Relaxed surfaces of AgLi7Ga8Te16 (P-4)

Miller indices refer to the conventional cell with roughly a = 9.0 Å, c = 11.9 Å. A slab's termination, or an adsorbate's site, needn't be the most stable one. Unless it was free, the lattice is the bulk crystal's, which may come from another functional.

A (100) slab (2 Ag, 16 Ga, 14 Li and 32 Te atoms), relaxed in r2SCAN with the first 32 atoms held:
64
Lattice="9.0124 0 0 0 11.8707 0 0 0 30.355" pbc="T T F"
Te 2.177 4.458 11.721
Te 6.668 10.35 11.742
Ag 0 0 11.798
Ga 0 5.935 11.798
Li 4.506 5.948 11.798
Ga 4.506 11.862 11.798
Te 6.835 4.458 11.875
Te 2.345 10.35 11.854
Te 4.598 1.473 13.97
Li 2.286 2.979 14.047
Ga 6.761 2.972 14.044
Te 0.077 7.413 13.975
Ga 2.246 8.899 14.049
Te 8.956 1.52 14.143
Te 4.426 7.421 14.134
Li 6.763 8.892 14.084
Te 6.676 4.45 16.224
Te 2.172 10.397 16.212
Ga 0 0.009 16.304
Li 4.506 0 16.304
Li 0 5.923 16.304
Ga 4.506 5.935 16.304
Te 2.336 4.45 16.385
Te 6.84 10.397 16.396
Te 0.056 1.52 18.466
Te 4.587 7.421 18.474
Li 2.249 8.892 18.525
Te 4.414 1.473 18.638
Ga 2.251 2.972 18.564
Li 6.726 2.979 18.561
Te 8.935 7.413 18.633
Ga 6.766 8.899 18.559
Te 6.678 4.343 6.879
Te 2.165 10.303 6.894
Te 2.399 4.316 7.312
Te 6.905 10.277 7.341
Li 8.934 5.682 7.585
Li 4.425 11.636 7.587
Ga 4.683 5.453 7.815
Ga 0.177 11.411 7.85
Li 2.226 9.024 9.347
Li 6.713 3.122 9.376
Te 0.007 1.556 9.465
Te 4.527 7.444 9.458
Ga 2.243 2.964 9.552
Ga 6.747 8.883 9.551
Te 4.437 1.516 9.663
Te 8.949 7.448 9.655
Te 2.192 4.485 20.705
Te 6.67 10.405 20.705
Ga 8.996 5.915 20.806
Ga 4.455 11.827 20.795
Te 6.792 4.457 20.887
Te 2.196 10.444 20.851
Ag 8.879 0.324 21.047
Li 4.487 6.069 20.985
Ga 6.995 2.413 22.462
Ga 2.391 8.449 22.493
Li 2.236 2.665 22.718
Li 6.674 8.658 22.783
Te 4.711 1.299 23.025
Te 0.127 7.287 23.031
Te 4.39 7.351 23.443
Te 8.981 1.432 23.583

A (100) slab (2 Ag, 16 Ga, 14 Li and 32 Te atoms), relaxed in r2SCAN with the first 32 atoms held:
64
Lattice="9.0124 0 0 0 11.8707 0 0 0 30.3296" pbc="T T F"
Te 6.676 4.45 11.703
Te 2.172 10.397 11.692
Ga 0 0.009 11.783
Li 4.506 0 11.783
Li 0 5.923 11.783
Ga 4.506 5.935 11.783
Te 2.336 4.45 11.864
Te 6.84 10.397 11.875
Te 0.056 1.52 13.945
Ga 2.251 2.972 14.043
Li 6.726 2.979 14.04
Te 4.587 7.421 13.953
Li 2.249 8.892 14.004
Ga 6.766 8.899 14.038
Te 4.414 1.473 14.117
Te 8.935 7.413 14.112
Te 2.177 4.458 16.212
Te 6.668 10.35 16.233
Ag 0 0 16.29
Ga 0 5.935 16.29
Li 4.506 5.948 16.29
Te 2.345 10.35 16.346
Ga 4.506 11.862 16.29
Te 6.835 4.458 16.367
Te 4.598 1.473 18.462
Li 2.286 2.979 18.539
Ga 6.761 2.972 18.536
Te 0.077 7.413 18.467
Ga 2.246 8.899 18.541
Te 8.956 1.52 18.634
Te 4.426 7.421 18.626
Li 6.763 8.892 18.576
Te 6.584 10.244 6.804
Te 2.176 4.391 6.859
Te 6.899 4.314 7.291
Te 2.325 10.23 7.289
Li 4.444 5.712 7.574
Ga 0.164 5.459 7.809
Ga 4.614 11.387 7.809
Ag 8.817 11.384 7.824
Li 2.255 3.13 9.328
Li 6.742 9.066 9.351
Te 4.528 1.507 9.454
Ga 6.746 2.954 9.522
Te 0.005 7.444 9.464
Ga 2.224 8.876 9.534
Te 8.968 1.544 9.648
Te 4.444 7.467 9.648
Te 6.692 4.486 20.684
Te 2.184 10.433 20.669
Ga 4.491 5.923 20.797
Ga 8.992 11.863 20.789
Te 2.272 4.485 20.875
Te 6.773 10.428 20.877
Li 4.477 0.144 20.974
Li 8.986 6.071 20.974
Ga 2.418 2.489 22.515
Ga 6.928 8.429 22.514
Li 2.182 8.675 22.744
Li 6.683 2.727 22.756
Te 0.14 1.347 23.028
Te 4.648 7.29 23.027
Te 8.935 7.335 23.448
Te 4.419 1.391 23.456

A (111) slab (2 Ag, 16 Ga, 14 Li and 32 Te atoms), relaxed in r2SCAN with the first 24 atoms held:
64
Lattice="12.7454 0 0 6.3727 13.4732 0 0 0 24.8588" pbc="T T F"
Li 9.58 4.833 10.607
Li 6.347 11.586 10.622
Li 3.166 4.808 10.652
Li 12.771 11.566 10.658
Te 4.888 2.763 11.334
Te 11.268 2.771 11.336
Te 8.07 9.55 11.332
Te 14.461 9.493 11.338
Li 3.186 0.697 12.032
Li 9.559 0.719 12.044
Ag 6.373 7.445 12.038
Li 12.745 7.445 12.038
Te 7.991 5.302 12.815
Te 11.154 12.064 12.841
Te 17.524 12.075 12.838
Te 14.331 5.335 12.852
Ga 6.369 3.322 13.434
Ga 12.749 3.316 13.445
Ga 9.553 10.062 13.447
Ga 15.938 10.065 13.441
Te 1.485 1.257 14.14
Te 7.85 1.263 14.146
Te 11.03 7.993 14.132
Te 4.675 8.019 14.183
Te 4.782 1.738 7.241
Te 11.143 1.732 7.235
Te 14.334 8.471 7.234
Te 7.937 8.477 7.288
Te 14.317 4.303 8.346
Te 17.505 11.039 8.334
Te 7.951 4.305 8.36
Te 11.153 11.045 8.36
Ga 6.791 6.578 8.523
Ga 13.159 6.58 8.452
Ga 9.982 13.316 8.456
Ga 16.341 13.314 8.453
Ga 6.38 2.374 9.193
Ga 12.746 2.371 9.184
Ga 9.573 9.122 9.201
Ga 15.934 9.113 9.184
Te 1.518 0.257 9.869
Te 7.895 0.26 9.888
Te 4.655 6.965 9.87
Te 11.081 7.001 9.883
Ga 3.123 5.991 14.909
Ga 9.454 5.994 14.911
Ga 6.283 12.73 14.918
Ga 12.643 12.738 14.923
Te 4.73 3.922 15.409
Te 11.029 3.864 15.391
Te 7.917 10.666 15.417
Te 14.271 10.657 15.406
Li 6.785 8.239 15.915
Li 9.864 1.437 16.035
Li 3.479 1.551 16.019
Li 13.096 8.236 15.963
Ag 12.906 5.131 16.703
Li 6.572 4.778 17.109
Li 16.192 11.417 17.062
Li 9.739 11.552 17.12
Te 8.455 6.564 17.201
Te 14.945 6.65 17.242
Te 11.626 13.335 17.201
Te 18.017 13.261 17.213

A (112) slab (3 Ag, 24 Ga, 21 Li and 48 Te atoms), relaxed in r2SCAN with the first 32 atoms held:
96
Lattice="12.7454 0 0 0 17.4172 0 0 0 25.417" pbc="T T F"
Te 7.964 10.042 11.543
Li 0 3.427 11.624
Ag 6.373 3.427 11.624
Te 1.715 5.591 11.621
Te 8.07 5.647 11.634
Li 0.026 7.774 11.646
Li 6.347 7.804 11.618
Te 1.594 10.042 11.554
Ga 0 12.136 11.624
Ga 6.373 12.136 11.624
Te 1.485 14.309 11.618
Te 7.85 14.313 11.626
Ga 0.003 16.483 11.624
Ga 6.369 16.491 11.616
Te 7.991 1.149 11.668
Te 1.585 1.168 11.714
Te 4.787 16.432 13.72
Te 11.127 16.387 13.697
Ga 3.186 1.102 13.802
Ga 9.559 1.089 13.789
Te 4.675 3.279 13.839
Te 11.03 3.271 13.782
Ga 3.192 5.455 13.796
Ga 9.553 5.45 13.801
Li 3.186 9.812 13.804
Li 9.559 9.796 13.786
Te 4.895 11.984 13.795
Te 11.261 11.976 13.791
Li 9.539 14.132 13.805
Li 3.207 14.17 13.77
Te 11.154 7.541 13.873
Te 4.779 7.552 13.874
Te 1.672 14.756 6.894
Te 8.06 14.772 6.909
Te 1.433 1.517 7.035
Te 8.34 10.262 7.045
Te 7.819 1.538 7.074
Te 1.978 10.246 7.057
Te 1.714 5.732 7.275
Te 8.056 5.725 7.331
Li 6.702 8.2 7.589
Li 0.376 12.379 7.585
Li 6.788 12.399 7.608
Ag 0.426 8.166 7.834
Ga 0.425 16.664 7.818
Ga 6.816 16.68 7.836
Ga 0.368 3.665 7.953
Ga 6.731 3.655 8.028
Li 3.088 1.335 9.344
Li 9.52 1.378 9.322
Ga 3.078 10.149 9.348
Ga 9.432 10.164 9.322
Li 3.068 14.378 9.277
Li 9.446 14.381 9.293
Te 4.625 3.611 9.44
Te 11.067 3.645 9.46
Ga 3.195 5.881 9.471
Ga 9.575 5.879 9.484
Te 4.68 7.99 9.456
Te 11.038 8.008 9.524
Te 4.769 12.206 9.536
Te 11.143 12.205 9.536
Te 4.836 16.636 9.486
Te 11.214 16.638 9.493
Te 8.065 0.919 15.942
Te 1.64 0.954 15.941
Te 1.587 5.386 15.88
Te 7.956 5.383 15.888
Ga 0.023 11.704 15.926
Ga 6.396 11.704 15.939
Te 1.498 13.949 15.921
Te 1.498 9.589 15.954
Te 7.874 9.59 15.953
Te 7.881 13.952 15.983
Li 12.63 3.22 16.113
Ga 6.255 7.436 16.09
Ga 12.626 7.436 16.091
Li 6.31 16.214 16.085
Ag 12.562 16.211 16.104
Li 6.298 3.183 16.163
Ga 3.533 13.903 17.449
Ga 9.947 13.923 17.47
Ga 3.614 0.894 17.599
Ga 10.055 0.901 17.585
Li 3.6 5.175 17.813
Li 9.975 5.194 17.814
Li 3.511 9.376 17.831
Li 9.894 9.395 17.83
Te 4.886 11.837 18.113
Te 11.291 11.853 18.118
Te 5.157 7.317 18.366
Te 11.533 7.331 18.371
Te 4.62 16.034 18.369
Te 11.018 16.05 18.445
Te 4.87 2.796 18.524
Te 11.279 2.827 18.503

A (101) slab (2 Ag, 16 Ga, 14 Li and 32 Te atoms), relaxed in r2SCAN with the first 24 atoms held:
64
Lattice="9.0124 0 0 0 14.9043 0 0 0 28.755" pbc="T T F"
Li 2.249 3.015 11.718
Ga 6.766 2.999 11.749
Ga 6.761 10.463 11.748
Ga 0 6.737 11.756
Li 4.506 6.73 11.75
Li 2.286 10.467 11.754
Ga 0 14.182 11.75
Li 4.506 14.192 11.758
Te 6.668 2.828 14.375
Te 0.056 6.634 14.392
Te 6.676 10.323 14.377
Te 0.077 14.042 14.378
Te 2.345 2.76 14.465
Te 4.414 6.492 14.5
Te 2.336 10.225 14.505
Te 4.426 13.952 14.51
Ga 2.246 0.277 15.335
Ag 0 4.005 15.34
Ga 4.506 3.998 15.334
Ga 2.251 7.731 15.348
Li 6.726 7.737 15.349
Li 0 11.447 15.332
Ga 4.506 11.457 15.34
Li 6.763 0.25 15.359
Te 0.143 4.706 6.892
Te 0.195 12.233 6.876
Te 2.509 0.739 7.089
Te 2.448 8.148 7.088
Te 4.413 4.588 7.298
Te 4.418 12.001 7.286
Li 0.386 2.29 8.049
Li 6.952 5.307 8.247
Ga 2.097 5.713 8.156
Ag 0.624 9.919 8.237
Ga 2.171 13.221 8.159
Li 6.968 12.559 8.271
Ga 3.982 2.344 8.374
Ga 3.916 9.771 8.374
Te 8.894 1.746 10.811
Te 4.59 1.832 10.819
Te 2.177 5.639 10.807
Te 8.908 9.221 10.842
Te 4.592 9.273 10.814
Te 2.186 13.087 10.805
Te 6.822 12.96 10.947
Te 6.825 5.505 10.968
Te 4.639 3.871 17.921
Te 4.633 11.341 17.931
Te 2.219 0.293 17.987
Te 2.23 7.723 18.001
Te 8.976 3.913 18.135
Te 8.978 11.343 18.084
Te 6.704 0.104 18.314
Ga 8.915 1.349 18.253
Te 6.703 7.564 18.32
Ga 8.927 8.784 18.255
Li 2.368 5.073 18.763
Li 2.346 12.539 18.754
Ga 6.714 4.963 19.18
Ga 6.736 12.401 19.171
Li 5.579 2.139 20.031
Li 5.576 9.603 20.032
Te 6.219 4.308 21.516
Te 6.271 11.754 21.514

A (120) slab (6 Ag, 48 Ga, 42 Li and 96 Te atoms), relaxed in r2SCAN with the first 80 atoms held:
192
Lattice="20.1523 0 0 0 23.7415 0 0 0 26.4914" pbc="T T F"
Te 7.018 4.458 11.128
Te 17.12 10.35 11.123
Te 7.018 16.329 11.128
Te 17.12 22.221 11.123
Li 2.015 0 11.23
Ga 12.091 0.009 11.23
Ga 2.015 5.935 11.23
Li 12.091 5.923 11.23
Li 2.015 11.871 11.23
Ga 12.091 11.88 11.23
Ga 2.015 17.806 11.23
Li 12.091 17.794 11.23
Te 17.165 4.458 11.333
Te 7.063 10.35 11.337
Te 17.165 16.329 11.333
Te 7.063 22.221 11.337
Te 4.144 1.473 12.192
Te 14 1.52 12.248
Ga 19.138 2.972 12.237
Te 14.209 7.413 12.203
Ga 9.07 8.899 12.231
Te 4.144 13.344 12.192
Te 14 13.391 12.248
Ga 19.138 14.843 12.237
Te 14.209 19.284 12.203
Ga 9.07 20.769 12.231
Li 9.05 2.979 12.266
Te 3.92 7.421 12.273
Li 19.172 8.892 12.256
Li 9.05 14.849 12.266
Te 3.92 19.292 12.273
Li 19.172 20.763 12.256
Te 0.973 4.45 13.135
Te 11.038 10.397 13.132
Te 0.973 16.32 13.135
Te 11.038 22.268 13.132
Ag 16.122 0 13.246
Li 6.046 5.948 13.246
Ga 16.122 5.935 13.246
Ga 6.046 11.862 13.246
Ag 16.122 11.871 13.246
Li 6.046 17.818 13.246
Ga 16.122 17.806 13.246
Ga 6.046 23.732 13.246
Te 11.119 4.45 13.356
Te 1.054 10.397 13.359
Te 11.119 16.32 13.356
Te 1.054 22.268 13.359
Te 18.244 1.52 14.244
Li 3.041 2.979 14.226
Te 8.171 7.421 14.218
Li 13.071 8.892 14.235
Te 18.244 13.391 14.244
Li 3.041 14.849 14.226
Te 8.171 19.292 14.218
Li 13.071 20.763 14.235
Te 7.948 1.473 14.299
Ga 13.106 2.972 14.255
Te 18.035 7.413 14.288
Ga 3.022 8.899 14.26
Te 7.948 13.344 14.299
Ga 13.106 14.843 14.255
Te 18.035 19.284 14.288
Ga 3.022 20.769 14.26
Te 15.079 4.458 15.159
Te 5.029 10.35 15.154
Te 15.079 16.329 15.159
Te 5.029 22.221 15.154
Ga 0 0.009 15.261
Li 10.076 0 15.261
Li 0 5.923 15.261
Ga 10.076 5.935 15.261
Ga 0 11.88 15.261
Li 10.076 11.871 15.261
Li 0 17.794 15.261
Ga 10.076 17.806 15.261
Te 5.073 4.458 15.363
Te 15.124 10.35 15.368
Te 5.073 16.329 15.363
Te 15.124 22.221 15.368
Te 19.209 10.589 7.232
Te 9.197 16.529 7.306
Te 19.199 22.384 7.314
Te 8.406 4.013 7.453
Li 15.464 22.6 7.717
Li 13.253 6.809 7.817
Ga 3.032 12.917 7.829
Li 5.323 16.745 7.755
Ga 13.036 18.906 7.833
Te 16.225 1.445 7.932
Te 6.329 2.151 7.927
Te 6.172 7.53 7.886
Te 6.179 19.293 7.932
Te 15.803 7.525 8.025
Te 5.734 13.651 8.013
Te 15.744 19.611 8.022
Te 15.351 12.565 8.258
Li 1.063 14.65 8.319
Li 11.068 20.672 8.324
Li 2.038 1.79 8.755
Ga 10.534 3.3 8.774
Te 12.761 4.407 8.835
Ga 0.794 9.54 8.788
Ga 10.932 15.433 8.759
Ga 0.928 21.507 8.753
Te 3.128 22.692 8.945
Te 3.147 10.437 9.036
Te 13.268 16.391 9.004
Ga 17.992 0.108 9.145
Ga 17.793 11.731 9.093
Te 3.033 4.456 9.246
Te 13.506 10.682 9.224
Ga 7.905 17.914 9.158
Li 17.807 6.196 9.268
Ga 7.704 6.27 9.334
Te 3.002 16.285 9.332
Te 13.079 22.281 9.314
Ag 7.6 12.369 9.55
Ag 7.522 0.438 9.56
Li 17.749 18.451 9.56
Li 15.04 2.849 9.96
Li 4.934 20.699 9.976
Te 0.082 7.403 10.08
Li 5.122 8.682 10.06
Te 10.172 13.326 10.08
Te 19.708 13.351 10.134
Te 0.189 19.34 10.058
Ga 5.039 3.119 10.221
Te 9.955 7.456 10.208
Ga 15.3 8.758 10.178
Li 15.139 14.703 10.181
Ga 5.065 14.841 10.248
Te 10.031 1.307 10.274
Te 19.967 1.453 10.304
Te 9.918 19.262 10.289
Ga 15.099 20.805 10.262
Ga 7.026 2.97 16.243
Te 2.173 7.391 16.203
Ga 17.144 8.935 16.23
Te 2.06 13.178 16.218
Te 12.277 13.324 16.187
Li 17.104 2.833 16.31
Ga 7.052 14.99 16.271
Te 2.136 19.327 16.284
Ga 16.944 20.628 16.313
Te 1.919 1.455 16.411
Te 12.535 1.481 16.358
Te 11.903 7.47 16.433
Te 12.009 19.274 16.411
Li 6.969 20.553 16.432
Li 7.158 8.829 16.515
Li 17.204 14.719 16.532
Ag 4.491 0.498 16.942
Li 14.495 6.58 16.931
Ag 4.569 12.309 16.931
Te 9.09 4.415 17.159
Te 19.165 10.41 17.177
Te 9.058 16.327 17.245
Ga 4.387 18.141 17.157
Li 14.437 18.067 17.224
Ga 4.187 6.043 17.333
Ga 14.252 11.978 17.346
Te 18.737 22.553 17.267
Ga 14.451 23.602 17.399
Te 18.976 4.52 17.488
Te 8.964 10.821 17.546
Te 8.945 22.308 17.456
Ga 1.159 3.562 17.732
Ga 11.163 9.636 17.739
Li 10.054 13.661 17.737
Ga 1.557 15.17 17.717
Te 19.483 16.278 17.656
Ga 11.297 21.411 17.703
Te 16.893 0.694 18.234
Li 11.029 2.779 18.172
Li 1.023 8.802 18.168
Te 6.357 1.781 18.478
Te 16.5 7.741 18.469
Te 16.441 19.395 18.466
Te 5.912 7.422 18.56
Te 16.019 13.316 18.559
Te 5.763 14.022 18.564
Te 5.919 19.401 18.605
Ga 9.059 1.046 18.663
Li 6.769 4.874 18.736
Ga 19.208 7.035 18.659
Li 18.991 18.68 18.675
Li 16.779 10.73 18.775
Te 3.686 15.884 19.038
Te 2.894 4.658 19.186
Te 13.045 10.513 19.178
Te 13.035 22.459 19.26
